Relaxed structures: Fm-3m LiBr(110) on P42/mnm SnO2(100)

3 cells of LiBr(110) on 4 of SnO2(100), with [1-1-2] along [001]; the film is strained by +0.8% and −3.8% in the plane and +1.3% along its normal. The learned potential PET-MAD placed the film on the substrate, for up to three pairs of terminations. DFT then relaxed up to 6 Å on each side of the interface, with the rest of the substrate held and the rest of the film rigid, and the same atoms of each slab alone.

The interface (30 Br, 30 Li, 64 O and 32 Sn atoms), relaxed in r2SCAN+rVV10:
156
Lattice="6.4097 0 0 0 9.5039 0 0 0 51.84" pbc="T T F"
O 3.204 1.725 6.629
O 6.409 1.725 6.629
O 3.204 6.477 6.629
O 6.409 6.477 6.629
Sn 1.601 2.321 7.664
Sn 4.806 2.321 7.664
Sn 1.601 7.073 7.664
Sn 4.806 7.073 7.664
O 0 3.425 8.523
O 3.205 3.425 8.523
O 0 8.177 8.523
O 3.205 8.177 8.523
O 1.601 0.973 9.181
O 4.806 0.973 9.181
O 1.601 5.725 9.181
O 4.806 5.725 9.181
Sn 3.203 0.005 10.065
Sn 6.408 0.005 10.065
Sn 3.203 4.757 10.065
Sn 6.408 4.757 10.065
O 1.601 3.822 10.973
O 4.806 3.822 10.973
O 1.601 8.574 10.973
O 4.806 8.574 10.973
O 0 1.451 11.524
O 3.205 1.451 11.524
O 0 6.203 11.524
O 3.205 6.203 11.524
Sn 1.602 2.376 12.437
Sn 4.807 2.376 12.437
Sn 1.602 7.128 12.437
Sn 4.807 7.128 12.437
O 0 3.3 13.361
O 3.205 3.3 13.361
O 0 8.052 13.361
O 3.205 8.052 13.361
O 1.602 0.923 13.89
O 4.807 0.923 13.89
O 1.602 5.676 13.89
O 4.807 5.676 13.89
Sn 0 0 14.813
Sn 3.205 0 14.813
Sn 0 4.752 14.813
Sn 3.205 4.752 14.813
O 1.602 3.828 15.737
O 4.807 3.828 15.737
O 1.602 8.58 15.737
O 4.807 8.58 15.737
O 0 1.452 16.266
O 3.205 1.452 16.266
O 0 6.204 16.266
O 3.205 6.204 16.266
Sn 1.602 2.376 17.189
Sn 4.807 2.376 17.189
Sn 1.602 7.128 17.189
Sn 4.807 7.128 17.189
O 0 3.3 18.113
O 3.205 3.3 18.113
O 0 8.052 18.113
O 3.205 8.052 18.113
O 1.602 0.923 18.642
O 4.807 0.923 18.642
O 1.602 5.676 18.642
O 4.807 5.676 18.642
Sn 0 0 19.565
Sn 3.205 0 19.565
Sn 0 4.752 19.565
Sn 3.205 4.752 19.565
O 4.812 3.821 20.449
O 1.597 3.825 20.457
O 1.6 8.57 20.484
O 4.811 8.575 20.503
O 3.206 1.432 21.024
O 6.405 1.439 21.024
O 3.211 6.193 21.041
O 6.406 6.193 21.044
Sn 1.59 2.398 21.913
Sn 4.814 2.392 21.907
Sn 1.599 7.12 21.942
Sn 4.814 7.121 21.972
O 3.21 3.355 22.716
O 6.397 3.361 22.809
O 3.194 8.091 22.845
O 0.016 8.101 22.876
O 1.607 1.003 23.395
O 4.798 1.082 23.497
O 1.615 5.789 23.487
O 4.794 5.755 23.491
Sn 0.004 0.03 24.322
Sn 3.184 4.637 24.253
Sn 3.206 9.48 24.285
Sn 0.01 4.692 24.411
O 1.651 3.765 25.152
O 4.805 8.728 25.243
O 4.729 3.882 25.268
O 1.622 9.087 25.485
Br 0.149 6.113 26.602
Li 5.219 8.171 26.965
Li 4.884 3.81 27.115
Br 5.839 1.389 27.299
Li 1.623 9.431 27.43
Br 3.173 7.536 27.916
Br 4.457 4.386 29.54
Br 2.322 1.308 29.59
Br 0.059 7.754 29.688
Li 0.099 2.661 29.753
Li 2.258 6.165 29.79
Li 4.244 9.068 29.803
Li 3.357 2.891 31.465
Br 1.197 4.444 31.471
Li 5.479 6.054 31.451
Li 1.18 9.234 31.514
Br 5.443 1.274 31.598
Br 3.299 7.59 31.681
Br 2.246 1.27 33.522
Li 0.11 2.853 33.522
Br 4.383 4.438 33.522
Li 2.246 6.021 33.522
Br 0.11 7.605 33.522
Li 4.383 9.189 33.522
Br 5.451 1.27 35.47
Li 3.315 2.853 35.47
Br 1.178 4.438 35.47
Li 5.451 6.021 35.47
Br 3.315 7.605 35.47
Li 1.178 9.189 35.47
Br 2.246 1.27 37.418
Li 0.11 2.853 37.418
Br 4.383 4.438 37.418
Li 2.246 6.021 37.418
Br 0.11 7.605 37.418
Li 4.383 9.189 37.418
Br 5.451 1.27 39.366
Li 3.315 2.853 39.366
Br 1.178 4.438 39.366
Li 5.451 6.021 39.366
Br 3.315 7.605 39.366
Li 1.178 9.189 39.366
Li 0.112 2.861 41.212
Li 2.249 6.028 41.212
Li 4.385 9.196 41.212
Br 2.248 1.268 41.296
Br 4.385 4.436 41.296
Br 0.111 7.604 41.296
Br 5.457 1.274 43.194
Br 1.184 4.442 43.194
Br 3.321 7.61 43.194
Li 3.322 2.867 43.428
Li 5.459 6.035 43.428
Li 1.186 9.203 43.428
Li 0.111 2.864 44.843
Li 2.247 6.032 44.843
Li 4.384 9.2 44.843
Br 2.251 1.278 45.229
Br 4.387 4.446 45.229
Br 0.114 7.614 45.229

The strained slab of Fm-3m LiBr(110) alone (30 Br and 30 Li atoms), relaxed in r2SCAN+rVV10:
60
Lattice="6.4097 0 0 0 9.5039 0 0 0 30.72" pbc="T T F"
Br 5.462 1.295 6.577
Br 1.189 4.463 6.577
Br 3.325 7.631 6.577
Li 3.322 2.884 6.96
Li 5.459 6.051 6.96
Li 1.186 9.219 6.96
Li 0.117 2.885 8.377
Li 2.253 6.053 8.377
Li 4.39 9.221 8.377
Br 2.254 1.298 8.611
Br 4.39 4.466 8.611
Br 0.117 7.634 8.611
Br 5.457 1.296 10.505
Br 1.183 4.463 10.505
Br 3.32 7.631 10.505
Li 3.321 2.886 10.584
Li 5.457 6.054 10.584
Li 1.184 9.222 10.584
Br 2.252 1.295 12.436
Li 0.115 2.879 12.436
Br 4.388 4.463 12.436
Li 2.252 6.047 12.436
Br 0.115 7.631 12.436
Li 4.388 9.215 12.436
Br 5.457 1.295 14.384
Li 3.32 2.879 14.384
Br 1.184 4.463 14.384
Li 5.457 6.047 14.384
Br 3.32 7.631 14.384
Li 1.184 9.215 14.384
Br 2.252 1.295 16.332
Li 0.115 2.879 16.332
Br 4.388 4.463 16.332
Li 2.252 6.047 16.332
Br 0.115 7.631 16.332
Li 4.388 9.215 16.332
Br 5.457 1.295 18.28
Li 3.32 2.879 18.28
Br 1.184 4.463 18.28
Li 5.457 6.047 18.28
Br 3.32 7.631 18.28
Li 1.184 9.215 18.28
Li 0.117 2.886 20.127
Li 2.254 6.054 20.127
Li 4.391 9.222 20.127
Br 2.253 1.294 20.21
Br 4.39 4.462 20.21
Br 0.117 7.63 20.21
Br 5.463 1.3 22.108
Br 1.19 4.468 22.108
Br 3.326 7.636 22.108
Li 3.328 2.893 22.342
Li 5.464 6.061 22.342
Li 1.191 9.229 22.342
Li 0.116 2.89 23.757
Li 2.253 6.058 23.757
Li 4.389 9.226 23.757
Br 2.256 1.304 24.143
Br 4.393 4.472 24.143
Br 0.12 7.64 24.143
